Relaxed structures: amorphous Zr85La15 oxynitride with 30% N

A learned potential made each cell by melting and quenching, and DFT then relaxed it at 0 K.

A cell of the glass, with its volume free (La5N19O43Zr32), relaxed in r2SCAN+rVV10:
99
Lattice="11.1109 0 0 0 11.1109 0 0 0 11.1109" pbc="T T T"
Zr 7.855 0.635 0.347
Zr 3.597 2.736 0.303
Zr 10.172 5.268 0.254
Zr 4.551 10.75 0.517
O 1.029 0.961 0.648
Zr 9.105 8.551 0.658
O 7.217 2.424 1.017
O 4.894 4.108 1
N 6.501 10.61 1.283
O 1.898 3.579 1.37
O 2.944 9.639 1.368
O 9.957 3.585 1.606
O 5.055 8.1 1.57
Zr 1.006 10.324 1.764
O 9.259 1.091 1.933
O 3.809 1.206 1.902
N 7.35 4.94 1.888
O 9.977 6.604 1.922
N 1.775 6.919 1.85
Zr 0.386 2.376 2.134
O 7.701 8.039 2.085
N 10.307 9.382 2.253
Zr 8.282 2.872 2.756
Zr 3.366 8.073 2.863
Zr 5.436 4.864 2.951
Zr 2.126 4.974 2.977
Zr 6.39 9.415 3.003
Zr 8.275 6.321 3.142
Zr 0.18 7.673 3.21
O 0.498 0.597 3.286
O 3.74 3.673 3.504
O 3.8 6.164 3.583
Zr 9.452 10.917 3.641
Zr 4.378 1.742 3.727
N 1.712 9.124 3.657
N 0.68 3.595 3.84
O 6.281 3.191 3.891
O 5.745 0.277 4.016
O 8.842 4.456 4.131
O 6.473 6.256 4.078
O 4.858 8.746 4.175
O 1.082 6.133 4.436
N 8.542 1.528 4.529
N 7.844 9.654 4.522
O 9.631 7.141 4.592
O 3.002 1.085 4.966
O 10.61 10.085 5.138
Zr 1.571 10.701 5.122
Zr 10.766 4.692 5.2
Zr 6.903 0.192 5.717
Zr 7.568 3.607 5.732
La 6.168 7.676 5.958
O 0.579 1.041 6.25
Zr 9.592 8.737 6.224
La 2.347 7.123 6.321
O 2.509 9.508 6.428
N 9.404 3.49 6.504
O 0.155 7.651 6.641
Zr 9.775 1.434 6.721
O 6.834 5.243 6.701
O 7.046 1.971 6.828
O 0.663 4.351 6.932
O 8.573 10.792 6.885
La 2.264 2.493 7.13
O 4.533 2.611 7.275
N 5.621 10.629 7.337
O 4.468 7.759 7.38
O 7.894 8.158 7.441
O 2.99 5.197 7.526
O 9.636 6.096 7.884
Zr 3.86 9.751 8.006
La 5.128 4.721 8.117
N 10.173 9.404 8.316
O 2.63 0.285 8.365
Zr 10.191 4.025 8.436
Zr 5.603 1.393 8.548
N 10.395 1.951 8.596
Zr 10.988 7.553 8.734
Zr 8.178 9.882 8.813
N 1.888 7.511 8.973
Zr 8.13 6.586 9.142
Zr 2.305 5.415 9.428
La 0.507 0.067 9.471
O 7.352 0.582 9.477
O 6.146 3.167 9.476
O 3.054 3.505 9.662
N 0.399 4.976 9.88
O 6.276 5.894 9.941
N 8.72 4.592 10.057
N 7.353 8.389 10.13
N 4.187 9.175 10.12
N 4.516 1.143 10.372
N 9.709 7.133 10.429
O 3.675 6.412 10.642
O 9.213 10.353 10.729
Zr 5.518 7.685 10.762
Zr 2.455 8.127 10.893
O 0.768 9.298 10.992
Zr 6.916 4.173 11.071

A cell of the glass, with its volume free (La6N18O44Zr31), relaxed in r2SCAN+rVV10:
99
Lattice="11.0914 0 0 0 11.0914 0 0 0 11.0914" pbc="T T T"
N 2.402 0.929 0.06
N 1.844 3.916 0.145
N 9.793 5.404 0.081
La 0.325 10.694 0.121
N 4.07 9.088 0.242
O 3.766 6.118 0.251
O 1.094 7.189 0.312
O 6.891 5.537 0.859
N 10.95 2.132 1.131
Zr 8.349 9.732 1.122
Zr 3.696 10.817 1.171
La 5.641 7.416 1.316
Zr 6.301 1.921 1.396
N 8.156 2.931 1.406
Zr 1.876 2.448 1.503
N 4.129 2.715 1.537
Zr 10.276 7.266 1.563
O 7.623 0.388 1.897
Zr 8.408 4.805 1.946
O 1.909 10.185 1.953
La 2.339 5.982 2.154
O 10.152 10.541 2.198
Zr 9.436 1.477 2.361
N 8.615 8.137 2.461
O 10.248 5.474 2.783
O 3.573 7.754 2.902
O 4.807 10.574 2.883
O 4.468 5.19 3.123
O 0.564 7.629 3.103
O 6.04 2.296 3.431
O 2.067 3.62 3.368
Zr 4.233 3.145 3.608
Zr 0.88 10.121 3.687
O 7.44 4.938 3.824
O 6.057 7.833 3.88
N 0.49 1.007 4.092
Zr 4.368 9.109 4.074
O 9.107 2.165 4.238
Zr 5.854 5.879 4.421
Zr 8.645 8.913 4.475
Zr 10.884 6.267 4.597
O 7.987 10.833 4.835
O 3.274 1.763 4.963
O 2.603 9.905 4.953
N 10.457 9.677 5.102
Zr 1.323 2.682 5.152
O 9.154 6.978 5.157
Zr 9.912 0.639 5.438
O 5.123 4.042 5.389
La 7.217 2.874 5.499
N 0.207 4.56 5.715
O 1.095 7.122 5.943
O 5.067 9.752 6.001
Zr 3.674 0.219 6.302
O 6.272 6.345 6.357
O 7.756 8.763 6.438
O 10.993 2.001 6.55
O 5.54 1.188 6.597
Zr 6.885 10.66 6.614
O 2.456 3.609 6.736
O 8.461 1.311 6.919
O 8.488 4.736 7.049
O 3.661 5.915 7.014
Zr 8.233 6.774 7.02
Zr 1.599 5.551 7.148
O 1.936 0.231 7.261
La 0.755 9.134 7.322
Zr 10.178 3.687 7.381
Zr 4.389 3.999 7.366
O 6.277 3.238 7.905
Zr 5.26 6.894 8.057
O 9.88 10.221 8.078
O 9.842 7.501 8.202
O 4.149 0.164 8.569
N 0.202 4.773 8.654
O 1.602 7.046 8.674
N 7.009 10.792 8.68
N 7.18 7.173 8.779
O 4.237 8.396 8.801
Zr 9.32 0.928 8.878
Zr 5.606 1.629 8.993
N 3.748 2.781 9.033
Zr 2.273 1.252 9.141
O 5.006 5.206 9.121
O 9.078 3.027 9.238
Zr 8.524 8.938 9.308
N 0.172 1.576 9.386
O 1.629 9.567 9.588
La 7.441 4.677 9.753
Zr 10.864 6.59 9.786
Zr 5.447 9.816 9.858
Zr 2.679 7.998 10.246
O 5.983 2.984 10.617
Zr 10.851 3.408 10.578
O 9.038 10.956 10.567
Zr 3.974 4.011 10.793
N 9.795 8.409 10.883
O 5.384 0.494 11.022
N 6.933 8.953 10.957

A cell of the glass, with its volume free (La6N20O45Zr33), relaxed in r2SCAN+rVV10:
104
Lattice="11.2902 0 0 0 11.2902 0 0 0 11.2902" pbc="T T T"
O 5.649 10.575 0.318
O 3.158 9.621 0.392
O 4.405 1.972 0.512
Zr 10.37 0.103 0.768
La 2.081 2.066 0.821
O 9.843 7.077 0.773
La 1.151 8.716 1.058
N 6.348 4.255 1.209
O 4.281 7.035 1.242
N 8.83 10.034 1.168
Zr 6.282 6.399 1.449
Zr 8.255 3.132 1.473
O 3.396 4.295 1.562
O 0.847 0.156 1.736
Zr 11.05 5.431 1.726
O 6.517 8.489 1.735
Zr 4.582 9.271 1.742
O 6.705 1.759 2.023
O 0.434 3.444 1.956
N 1.462 6.468 2.034
N 9.392 1.419 2.068
Zr 9.248 8.331 2.307
Zr 4.935 2.893 2.354
Zr 7.613 11.274 2.495
O 7.848 6.718 2.832
N 9.343 4.097 2.885
Zr 3.321 5.921 2.939
O 3.256 1.761 3.018
O 11.004 9.124 3.015
O 2.904 9.249 2.992
O 5.583 10.583 3.066
Zr 10.579 2.52 3.437
O 10.297 6.557 3.444
N 5.158 6.767 3.731
O 8.272 9.429 3.789
La 1.862 11.157 3.808
O 4.254 4.276 3.917
Zr 6.576 8.225 4.207
Zr 8.716 5.55 4.342
N 7.938 0.614 4.443
O 5.468 2.183 4.483
O 1.152 2.533 4.574
La 0.506 7.637 4.726
O 2.42 6.305 4.8
O 10.931 0.404 4.864
O 7.155 4.259 4.908
Zr 5.336 0.102 4.952
Zr 3.224 2.732 5.14
Zr 5.543 5.496 5.339
Zr 7.368 2.287 5.45
Zr 9.305 10.595 5.36
O 9.745 2.971 5.499
N 7.376 6.852 5.502
N 3.428 0.539 5.593
N 5.956 9.559 5.638
O 9.793 8.689 6.025
O 9.781 5.747 6.14
Zr 0.235 1.858 6.447
N 3.925 4.415 6.458
O 6.342 0.894 6.599
Zr 2.997 6.279 6.773
N 2.125 2.441 7.047
N 4.908 6.991 7.031
O 1.215 7.49 7.005
Zr 8.674 7.346 7.127
O 9.145 0.101 7.223
O 7.752 2.772 7.45
Zr 9.311 4.093 7.406
O 0.791 0.13 7.544
Zr 5.404 9.069 7.458
Zr 2.889 0.534 7.65
O 3.463 9.715 7.696
N 10.531 2.451 8.197
O 7.208 8.286 8.22
Zr 7.453 0.907 8.347
Zr 3.327 3.584 8.41
N 7.866 5.491 8.38
O 4.318 1.801 8.522
O 2.171 5.499 8.467
O 10.586 5.067 8.684
Zr 0.53 6.866 8.763
Zr 6.007 6.436 8.877
O 9.872 7.547 8.946
O 6.067 10.745 8.886
Zr 10.593 0.29 9.029
N 4.925 4.789 9.548
O 4.894 8.184 9.62
Zr 3.151 9.166 9.707
O 3.07 0.009 9.762
O 8.71 0.04 9.794
Zr 11.235 3.483 9.947
O 6.628 1.97 9.979
N 1.981 3.365 10.09
N 1.723 7.797 10.108
Zr 4.929 0.743 10.347
Zr 9.104 5.983 10.274
Zr 6.613 3.972 10.42
O 11.222 10.293 10.446
La 7.34 9.312 10.572
O 11.001 1.584 10.728
N 7.12 6.565 10.822
N 8.845 3.991 10.925
O 0.138 5.388 10.948
La 2.797 5.601 10.971

A cell of the glass, with its volume free (La6N18O44Zr31), relaxed in r2SCAN+rVV10:
99
Lattice="11.1001 0 0 0 11.1001 0 0 0 11.1001" pbc="T T T"
O 0.868 0.224 0.182
O 0.66 8.794 0.162
N 3.514 3.49 0.694
N 6.759 4.573 0.727
O 4.34 6.465 0.836
O 9.653 6.663 0.778
N 1.346 5.99 0.864
Zr 5.374 8.275 0.897
Zr 2.474 1.488 0.965
N 6.712 1.773 0.961
O 9.561 3.673 1.012
O 9.362 9.549 1.04
O 5.695 10.231 1.421
Zr 5.292 3.124 1.782
Zr 0.008 10.325 1.833
N 4.264 1.242 1.917
Zr 2.024 4.333 1.88
O 10.069 0.939 1.974
Zr 8.139 5.908 1.998
O 6.615 7.232 2.114
La 7.806 10.918 2.227
O 3.929 8.774 2.425
O 1.143 2.558 2.524
Zr 0.152 6.893 2.481
O 1.925 0.048 2.711
Zr 10.045 2.783 2.838
O 0.497 8.862 3.176
Zr 4.231 10.663 3.174
N 8.446 4.366 3.481
O 3.222 4.54 3.464
N 0.259 5.013 3.53
La 4.446 6.751 3.472
N 9.347 7.011 3.504
O 8.268 1.639 3.701
O 2.016 7.007 3.714
O 5.552 3.237 3.813
O 9.275 10.143 3.968
O 6.025 10.633 4.089
Zr 1.556 1.462 4.318
O 3.634 1.297 4.784
N 10.69 1.849 4.752
Zr 7.385 3.138 4.765
Zr 9.58 5.429 4.902
N 6.236 7.597 4.865
Zr 1.648 8.744 4.945
Zr 1.822 5.347 5.043
O 3.646 9.52 5.085
Zr 8.916 8.393 5.194
Zr 8.966 0.545 5.34
Zr 4.14 3.346 5.436
N 1.891 3.242 5.604
O 4.118 5.466 5.639
Zr 5.88 9.388 5.736
O 1.294 10.78 5.709
O 8.325 6.563 6.13
N 8.978 3.758 6.225
O 6.177 4.07 6.175
O 2.068 7.157 6.215
N 10.827 8.474 6.154
O 7.431 1.638 6.336
N 7.937 9.884 6.293
O 0.147 5.282 6.371
Zr 6.102 6.23 6.396
Zr 10.931 3.055 6.514
La 3.34 0.401 7.02
O 10.016 0.897 7.191
O 4.043 2.597 7.322
O 5.331 7.795 7.352
Zr 11.094 10.203 7.456
O 5.293 10.416 7.541
Zr 0.565 7.027 7.629
Zr 7.517 3.614 7.812
O 6.575 5.351 8.344
La 7.776 0.204 8.38
O 0.386 3.108 8.472
O 1.313 8.763 8.479
N 1.313 0.282 8.562
Zr 5.315 8.857 9.019
O 1.56 5.814 9.072
O 10.191 6.977 9.103
O 9.763 9.843 9.058
O 6.748 2.306 9.209
La 2.876 3.516 9.195
O 8.728 4.123 9.363
O 4.034 5.465 9.564
Zr 0.044 1.512 9.738
Zr 2.028 10.06 10.043
O 6.389 10.367 9.975
O 9.211 1.394 10.117
N 3.388 0.666 10.338
La 10.7 4.975 10.309
Zr 5.925 5.687 10.263
N 6.443 7.643 10.28
N 3.682 8.67 10.283
Zr 9.908 8.428 10.506
Zr 2.749 6.727 10.594
O 1.107 2.872 10.895
Zr 7.985 2.929 10.936
Zr 5.32 0.57 11.097

A cell of the glass, with its volume free (La5N19O43Zr32), relaxed in r2SCAN+rVV10:
99
Lattice="11.0371 0 0 0 11.0371 0 0 0 11.0371" pbc="T T T"
O 7.674 7.526 0.007
Zr 9.465 10.831 0.082
O 2.697 7.153 0.151
Zr 4.801 6.006 0.332
N 0.244 0.694 0.534
Zr 7.463 3.182 0.464
Zr 0.722 8.05 0.515
O 5.176 8.042 0.798
O 2.968 1.183 0.929
N 5.67 2.267 1.154
Zr 1.256 2.384 1.177
O 1.217 4.583 1.236
N 10.092 9.183 1.185
Zr 6.494 0.241 1.289
N 8.346 1.295 1.295
Zr 10.094 4.816 1.373
N 1.968 9.627 1.461
Zr 8.222 8.049 1.851
Zr 3.56 8.391 1.988
O 10.608 3.01 2.243
N 8.182 4.049 2.199
N 4.279 5.588 2.339
O 4.69 10.337 2.321
O 7.44 9.832 2.446
N 9.575 6.445 2.542
O 2.93 3.165 2.638
O 1.538 7.069 2.635
Zr 0.37 10.418 2.593
Zr 4.966 3.394 2.702
Zr 3.336 0.715 2.96
O 1.346 1.298 3.039
Zr 2.262 5.09 3.049
Zr 8.913 2.186 3.107
N 6.912 7.1 3.259
Zr 8.038 5.449 3.767
O 10.491 9.032 3.87
O 4.763 1.768 3.973
N 4.131 8.118 3.984
O 10.226 0.821 4.087
O 6.128 4.349 4.145
Zr 10.998 7.157 4.055
Zr 5.099 6.327 4.204
O 7.568 0.992 4.309
O 0.587 5.006 4.325
La 6.055 9.633 4.306
N 2.09 10.363 4.265
O 8.758 3.561 4.82
O 3.363 5.182 4.859
Zr 1.049 0.829 5.277
O 9.408 6.292 5.319
Zr 2.886 8.875 5.542
Zr 8.958 0.143 5.62
O 1.368 7.369 5.619
O 6.56 6.512 5.828
O 7.947 9.42 5.819
La 6.448 2.628 5.943
O 4.443 10.177 5.949
Zr 10.305 4.329 5.954
O 10.894 10.61 6.379
O 2.582 1.336 6.46
O 0.02 2.348 6.565
Zr 2.395 5.801 6.592
Zr 8.222 7.608 6.56
N 8.204 1.334 7.01
N 3.841 7.239 6.984
O 0.908 4.544 7.087
O 2.267 9.528 7.499
O 6.012 4.26 7.698
O 9.256 4.59 7.653
Zr 5.578 6.206 7.663
O 5.455 1.368 7.848
Zr 1.847 2.75 7.818
O 3.303 4.098 7.808
O 9.875 7.891 7.777
Zr 4.056 10.879 7.842
Zr 10.921 9.556 8.162
O 6.003 9.894 8.19
N 7.162 7.379 8.298
Zr 7.282 0.364 8.622
O 1.742 6.398 8.647
La 9.686 2.57 8.8
Zr 2.932 8.037 8.972
N 9.525 10.813 9.019
O 2.845 1.173 9.051
La 4.891 3.045 9.444
La 8.912 6.224 9.465
O 4.769 6.969 9.465
O 7.413 2.169 9.651
N 0.977 3.199 9.743
N 1.071 9.118 9.835
N 3.934 9.744 9.777
Zr 6.099 8.686 9.908
Zr 1.64 5.074 10.201
N 7.107 10.416 10.622
Zr 2.291 10.803 10.62
O 9.193 4.14 10.666
O 3.547 4.568 10.665
O 6.281 4.777 10.753
O 10.904 6.246 10.875

A cell of the glass, with its volume free (La6N18O44Zr31), relaxed in r2SCAN+rVV10:
99
Lattice="11.0386 0 0 0 11.0386 0 0 0 11.0386" pbc="T T T"
Zr 9.606 5.496 0.019
O 8.837 8.586 0.083
Zr 8.32 2.478 0.292
O 0.48 6.094 0.323
Zr 5.538 4.59 0.371
Zr 2.155 4.732 0.543
Zr 7.191 7.54 0.822
Zr 5.71 10.535 0.864
O 1.922 0.537 0.96
N 9.975 1.431 1.139
N 3.915 3.524 1.098
O 7.382 0.624 1.326
N 9.299 4.009 1.445
Zr 2.576 8.26 1.494
O 0.46 8.642 1.485
O 4.405 0.918 1.691
N 2.906 6.336 1.799
O 8.816 6.564 1.754
N 6.719 3.22 1.889
N 6.084 5.999 1.936
N 4.282 9.281 1.878
La 9.457 10.028 1.93
O 1.197 4.077 2.171
O 7.033 9.098 2.211
Zr 10.728 2.88 2.64
Zr 4.674 2.563 2.822
Zr 7.907 4.945 2.796
Zr 7.582 1.687 3.224
Zr 4.332 5.95 3.175
La 0.109 6.86 3.335
La 2.42 10.983 3.308
Zr 5.455 8.974 3.585
O 0.29 1.04 3.654
O 2.072 8.57 3.781
O 8.549 0.08 3.891
O 8.952 2.977 3.917
O 2.962 2.14 4.032
O 9.814 8.75 4.037
O 4.475 4.177 4.125
O 9.453 5.564 4.133
O 4.528 10.517 4.388
N 6.04 1.843 4.472
O 2.415 5.83 4.496
O 0.439 3.522 4.628
N 4.691 7.377 4.605
O 7.068 4.768 4.848
Zr 2.423 3.837 5.03
O 6.861 9.284 5.184
Zr 8.857 9.811 5.379
Zr 2.641 7.569 5.482
Zr 0.342 1.571 5.624
Zr 8.998 4.317 5.679
O 0.641 7.134 5.842
Zr 5.734 0.143 5.938
Zr 5.726 3.518 5.981
N 1.652 0.113 6.314
O 9.976 0.232 6.448
La 6.49 7.12 6.415
O 3.809 4.228 6.524
O 1.766 2.723 6.77
O 10.153 2.98 6.767
N 5.096 1.802 6.992
O 7.479 0.111 7.115
N 8.779 5.781 7.109
O 9.088 8.635 7.107
O 4.244 10.407 7.106
N 7.522 3.143 7.213
Zr 10.4 7.148 7.408
O 3.549 7.167 7.369
Zr 3.084 1.175 7.471
Zr 8.883 1.594 7.745
O 5.819 5.225 7.74
O 6.226 8.507 8.074
Zr 0.618 10.582 8.056
Zr 3.583 5.307 8.24
O 1.568 5.102 8.348
O 0.709 8.531 8.315
Zr 7.723 4.746 8.602
N 10.773 1.391 8.738
Zr 0.357 3.43 8.72
Zr 5.899 1.83 8.907
La 4.088 9.124 9.025
N 2.266 0.266 9.14
La 7.905 9.561 9.116
O 4.014 2.71 9.187
O 10.039 6.894 9.409
O 7.93 1.153 9.554
N 9.433 3.883 9.645
N 5.063 0.362 10.106
O 6.614 3.411 10.086
O 10.707 10.15 10.148
O 4.014 5.456 10.22
N 1.434 2.934 10.441
O 7.462 5.933 10.439
Zr 0.251 8.205 10.411
O 2.312 8.295 10.531
O 6.116 8.869 10.68
Zr 0.379 1.012 10.761
Zr 3.357 1.602 10.851
